Crystal record: Bi4SiSe8 (F-43m)

Bi4SiSe8 was built from V4SiSe8 (F-43m; itself a constructed crystal) by replacing V by Bi.

r2SCAN: meta-GGA DFT (VASP), gave the structure
HSE06: hybrid DFT (VASP), at the r2SCAN geometry
PBEsol: plane-wave DFT (GPAW), relaxed for itself
SevenNet-0: machine-learned potential, relaxed for itself

Computing times, on virtual CPUs of a shared Intel Xeon server
Method | k-points | One run
r2SCAN (VASP) | 5×5×5 | not given
r2SCAN (GPAW) | 5×5×5 | 16 min on 8 CPUs
PBEsol (GPAW) | 5×5×5 | 2.9 min on 2 CPUs
MS2 (VASP) | 5×5×5 | not given
MS-B86bl (VASP) | 5×5×5 | not given
HSE06 (VASP) | 6×6×6 | not given
SevenNet-0 | n/a | under 1 s on 1 CPU
One run is the wall time to compute the 13-atom cell from scratch, at fixed geometry with those k-points, plus any analysis of its bands, orbitals and charges, which differs between methods. HSE06 (VASP) takes its exact exchange from every second k-point along each axis.

Spin-orbit coupling is left out of the properties listed below, though the crystal holds Bi.

Property | Method and value
Band gap (eV) | r2SCAN gives 1.12, HSE06 gives 1.44, PBEsol gives 0.76
Formation energy (eV/atom) | r2SCAN gives −0.408, PBEsol gives −0.330, SevenNet-0 gives −0.376
Volume per atom (Å³) | r2SCAN gives 30.80, PBEsol gives 29.89, SevenNet-0 gives 31.49
Bulk modulus (GPa) | SevenNet-0 gives 25
Harmonic-mean electron mass (m_e) | r2SCAN gives 0.251, PBEsol gives 0.215
Harmonic-mean hole mass (m_e) | r2SCAN gives 0.67, PBEsol gives 0.62

In r2SCAN the gap is indirect; the valence edge is mainly Se p.

At 0 K, SevenNet-0 finds a vibration that is very soft or unstable.

{"space_group": "F-43m (No. 216)", "abc_angstrom": [11.7, 11.7, 11.7], "angles": [90, 90, 90], "sites": [["Si", "4a", 0, 0, 0], ["Bi", "16e", 0.1188, 0.1188, 0.3812], ["Se", "16e", 0.1131, 0.1131, 0.1131], ["Se", "16e", 0.1214, 0.1214, 0.6214]]}

Si has 4 Se at 2.29 Å; Bi has 6 Se at 2.81 to 3.14 Å.